Relaxed surfaces of Ti4TaN4 (I4/m)

Miller indices refer to the conventional cell with roughly a = 6.7 Å, c = 4.3 Å. A slab's termination, or an adsorbate's site, needn't be the most stable one. Unless it was free, the lattice is the bulk crystal's, which may come from another functional.

A (310) slab (20 N, 5 Ta and 20 Ti atoms), relaxed in r2SCAN:
45
Lattice="4.2819 0 0 2.141 10.5636 0 0 0 23.4305" pbc="T T F"
N 4.282 0.011 7.373
N 4.282 4.203 7.39
N 2.141 6.336 7.449
N 4.282 8.425 7.383
Ta 4.282 2.099 7.587
Ti 2.141 4.338 7.599
Ti 4.282 6.354 7.603
Ti 2.141 8.415 7.578
Ti 4.282 10.415 7.6
N 2.141 0.006 9.596
Ti 4.282 0.002 9.608
Ti 2.141 2.106 9.602
N 4.282 2.105 9.589
N 2.141 4.242 9.58
Ti 4.282 4.247 9.564
Ti 2.141 6.322 9.643
N 4.282 6.309 9.624
Ta 4.281 8.426 9.615
Ti 2.141 0.005 11.629
N 2.141 2.093 11.693
Ti 4.282 2.083 11.68
Ta 2.141 4.225 11.715
N 2.141 6.358 11.738
N 4.282 8.452 11.745
N 2.141 10.562 11.686
Ti 4.282 6.368 11.751
Ti 2.141 8.446 11.802
Ta 4.283 0.025 13.815
Ti 2.141 2.129 13.788
N 4.282 2.142 13.807
Ti 2.141 6.344 13.829
N 4.282 6.346 13.841
N 2.141 8.445 13.835
Ti 4.282 8.449 13.823
N 2.141 4.209 13.851
Ti 4.282 4.204 13.867
Ti 4.282 2.097 15.828
Ti 2.141 4.113 15.831
Ta 4.282 6.352 15.844
Ti 2.141 8.599 15.831
Ti 2.141 0.036 15.852
N 4.282 0.026 16.048
N 2.141 2.115 15.981
N 4.282 4.248 16.041
N 4.282 8.44 16.057

A (001) slab (20 N, 5 Ta and 20 Ti atoms), relaxed in r2SCAN:
45
Lattice="6.681 0 0 0 6.681 0 0 0 23.4639" pbc="T T F"
N 4.65 0.716 7.361
N 0.716 2.031 7.361
N 5.965 4.65 7.361
N 2.031 5.965 7.361
Ta 0 0 7.505
Ti 2.616 1.229 7.576
Ti 5.452 2.616 7.576
Ti 1.229 4.065 7.576
Ti 4.065 5.452 7.576
Ti 4.674 0.658 9.614
N 2.681 1.316 9.609
Ti 0.658 2.007 9.614
N 5.365 2.681 9.609
Ta 3.341 3.341 9.576
N 1.316 4 9.609
Ti 6.023 4.674 9.614
N 4 5.365 9.609
Ti 2.007 6.023 9.614
Ta 0 0 11.732
N 4.65 0.686 11.732
Ti 2.662 1.287 11.732
N 0.686 2.031 11.732
Ti 5.394 2.662 11.732
Ti 1.287 4.019 11.732
N 5.995 4.65 11.732
Ti 4.019 5.394 11.732
N 2.031 5.995 11.732
Ti 4.674 0.658 13.85
Ti 0.658 2.007 13.85
Ti 6.023 4.674 13.85
Ti 2.007 6.023 13.85
N 2.681 1.316 13.855
N 5.365 2.681 13.855
Ta 3.341 3.341 13.888
N 1.316 4 13.855
N 4 5.365 13.855
Ti 2.616 1.229 15.888
Ti 5.452 2.616 15.888
Ti 1.229 4.065 15.888
Ti 4.065 5.452 15.888
Ta 0 0 15.959
N 4.65 0.716 16.103
N 0.716 2.031 16.103
N 5.965 4.65 16.103
N 2.031 5.965 16.103

A (101) slab (12 N, 3 Ta and 12 Ti atoms), relaxed in r2SCAN:
27
Lattice="5.1867 0 0 0.8837 5.1108 0 0 0 24.989" pbc="T T F"
Ti 5.186 2.753 7.682
N 4.351 4.505 7.843
Ti 2.611 1.189 8.292
N 1.695 3.178 8.463
Ta 5.177 0.024 8.825
N 4.275 1.913 9.259
Ti 3.307 3.743 9.52
N 1.728 0.571 9.991
Ti 0.839 2.393 10.352
Ti 3.424 1.199 11.046
N 2.561 3.035 11.406
Ti 1.761 4.949 11.79
N 5.161 1.703 12.148
Ta 4.303 3.623 12.494
N 2.561 0.432 12.841
Ti 1.658 2.296 13.199
N 0.858 4.211 13.583
Ti 4.298 0.936 13.943
Ti 2.58 4.853 14.637
N 0.808 1.564 14.998
Ti 5.299 3.503 15.469
N 3.447 0.222 15.73
Ta 2.545 2.11 16.164
N 1.725 4.068 16.526
Ti 5.111 0.946 16.697
N 4.255 2.74 17.146
Ti 3.42 4.493 17.307

A (100) slab (16 N, 4 Ta and 16 Ti atoms), relaxed in r2SCAN with the first 15 atoms held:
36
Lattice="4.2819 0 0 0 6.681 0 0 0 27.5891" pbc="T T F"
Ti 0 1.296 11.463
N 2.141 1.316 11.466
N 0 6.005 12.107
Ti 2.141 6.008 12.086
Ti 0 4.013 12.835
N 2.141 4.016 12.815
N 0 2.024 13.455
Ti 2.141 2.045 13.458
Ta 0 0 14.131
Ti 2.141 4.636 14.804
N 0 4.657 14.807
Ti 0 2.668 15.427
N 2.141 2.665 15.447
N 0 0.676 16.155
Ti 2.141 0.673 16.176
Ta 0 6.553 7.583
N 0 4.648 8.025
Ti 2.141 4.638 8.317
Ti 0 2.691 8.701
N 2.141 2.698 8.741
N 0 0.682 9.449
Ti 2.141 0.751 9.396
Ti 0 5.387 10.151
N 2.141 5.36 10.154
Ta 2.141 3.317 10.835
Ti 0 5.363 16.749
N 2.141 5.375 16.766
Ta 2.141 3.335 17.452
N 2.141 1.277 18.189
Ti 0 1.223 18.271
Ti 2.141 5.916 18.679
N 0 5.989 18.801
Ti 0 4.016 19.313
N 2.141 4.097 19.561
Ti 2.141 2.249 19.976
N 0 2.173 20.137

A (100) slab (32 N, 8 Ta and 32 Ti atoms), relaxed in r2SCAN:
72
Lattice="4.2819 0 0 0 13.362 0 0 0 28.262" pbc="T T F"
Ta 0 13.176 7.582
N 0 4.51 8.079
N 0 11.297 8.074
Ti 2.141 4.452 8.254
Ti 2.141 11.266 8.333
Ti 0 2.628 8.737
N 2.141 2.637 8.729
N 2.141 9.307 8.698
Ti 0 9.369 8.917
N 0 0.641 9.441
Ti 2.141 0.701 9.412
N 0 7.394 9.434
Ti 2.141 7.491 9.544
Ti 0 5.454 9.946
N 2.141 5.381 10.021
N 2.141 12.044 10.17
Ti 0 12.068 10.169
Ta 2.141 3.303 10.819
Ta 2.141 10.018 10.834
Ti 0 1.312 11.446
N 2.141 1.304 11.462
Ti 0 7.983 11.506
N 2.141 7.971 11.477
Ti 2.141 5.959 11.999
N 0 5.997 12.074
N 0 12.702 12.136
Ti 2.141 12.706 12.09
Ti 0 4.009 12.807
N 2.141 4.018 12.812
N 2.141 10.707 12.837
Ti 0 10.702 12.87
Ti 2.141 8.717 13.447
N 0 2.014 13.47
Ti 2.141 2.064 13.468
N 0 8.691 13.461
Ta 0 0.011 14.141
Ta 0 6.67 14.121
Ti 2.141 4.617 14.794
N 0 4.667 14.792
Ti 2.141 11.326 14.815
N 0 11.352 14.801
Ti 0 9.341 15.392
N 2.141 9.336 15.425
Ti 0 2.672 15.455
N 2.141 2.663 15.45
N 0 7.341 16.126
N 0 0.684 16.188
Ti 2.141 7.337 16.172
Ti 2.141 0.722 16.263
Ti 0 5.369 16.816
N 2.141 5.377 16.8
Ti 0 12.06 16.756
N 2.141 12.072 16.785
Ta 2.141 3.378 17.443
Ta 2.141 10.025 17.428
Ti 0 7.975 18.093
N 2.141 7.999 18.092
N 2.141 1.3 18.241
Ti 0 1.227 18.316
Ti 2.141 12.552 18.718
N 0 6.04 18.821
Ti 2.141 5.98 18.85
N 0 12.649 18.828
Ti 0 10.674 19.345
N 2.141 4.044 19.533
Ti 0 4.053 19.525
N 2.141 10.736 19.564
Ti 2.141 8.777 19.929
Ti 2.141 2.229 20.008
N 0 2.171 20.183
N 0 8.746 20.188
Ta 0 6.867 20.68

A (123) slab (32 N, 8 Ta and 32 Ti atoms), relaxed in r2SCAN:
72
Lattice="5.1867 0 0 -0.8837 14.3061 0 0 0 26.4719" pbc="T T F"
Ti 2.838 0.656 7.683
N 4.368 1.751 8.132
N 2.721 13.282 8.117
Ta -0.719 14.301 8.686
Ti 0.783 2.767 8.838
Ti 1.82 5.675 8.946
Ti 3.507 11.667 8.895
N 2.554 3.937 9.304
N 0.016 12.423 9.347
N 1.821 1.084 9.386
N 3.39 6.722 9.39
Ti 3.411 2.225 9.948
Ta 4.33 4.959 9.936
Ti 1.628 13.476 9.985
Ti -0.172 7.758 10.11
Ti 0.799 10.686 10.216
N 1.575 8.874 10.594
N -0.001 3.107 10.669
N 0.827 6.022 10.66
N 2.526 11.744 10.662
Ti 2.446 7.171 11.22
Ta 3.33 9.874 11.249
Ti 0.911 1.319 11.301
Ti 1.629 4.157 11.32
Ti 4.281 12.745 11.378
N 2.559 2.366 11.941
N 4.238 8.041 11.948
N -0.059 10.958 11.98
N 0.815 13.794 11.976
Ta 3.432 0.543 12.605
Ti 4.3 3.345 12.588
Ti -0.017 6.267 12.574
Ti 0.697 9.091 12.604
Ti 1.691 12.034 12.596
N -0.009 1.585 13.229
N 0.777 4.425 13.242
N 1.65 7.299 13.196
N 3.421 13.016 13.276
Ti 1.654 2.665 13.884
Ta 2.523 5.466 13.867
Ti 3.38 8.281 13.876
Ti 4.373 11.224 13.868
Ti -0.099 14.049 13.898
N 3.395 3.643 14.53
N 4.256 6.521 14.495
N -0.057 9.357 14.492
N 0.832 12.275 14.524
Ti 0.79 7.57 15.094
Ti 4.325 1.852 15.152
Ti -0.143 4.69 15.171
Ta 1.74 10.441 15.223
Ti 2.625 13.144 15.252
N 0.769 2.902 15.802
N 2.545 8.571 15.81
N 4.244 14.293 15.812
N 3.496 11.441 15.877
Ti 4.271 9.63 16.256
Ti 0.056 12.557 16.362
Ta 1.625 1.051 16.535
Ti 2.544 3.784 16.524
Ti 3.443 6.839 16.487
N 4.134 4.925 17.086
N -0.132 7.892 17.125
N 1.681 13.593 17.082
N 3.401 2.072 17.168
Ti 4.135 0.334 17.526
Ti -0.015 3.242 17.634
Ti 1.563 8.648 17.577
Ta 0.603 6.014 17.786
N 1.587 4.258 18.34
N 2.35 7.034 18.355
Ti 3.116 5.353 18.789
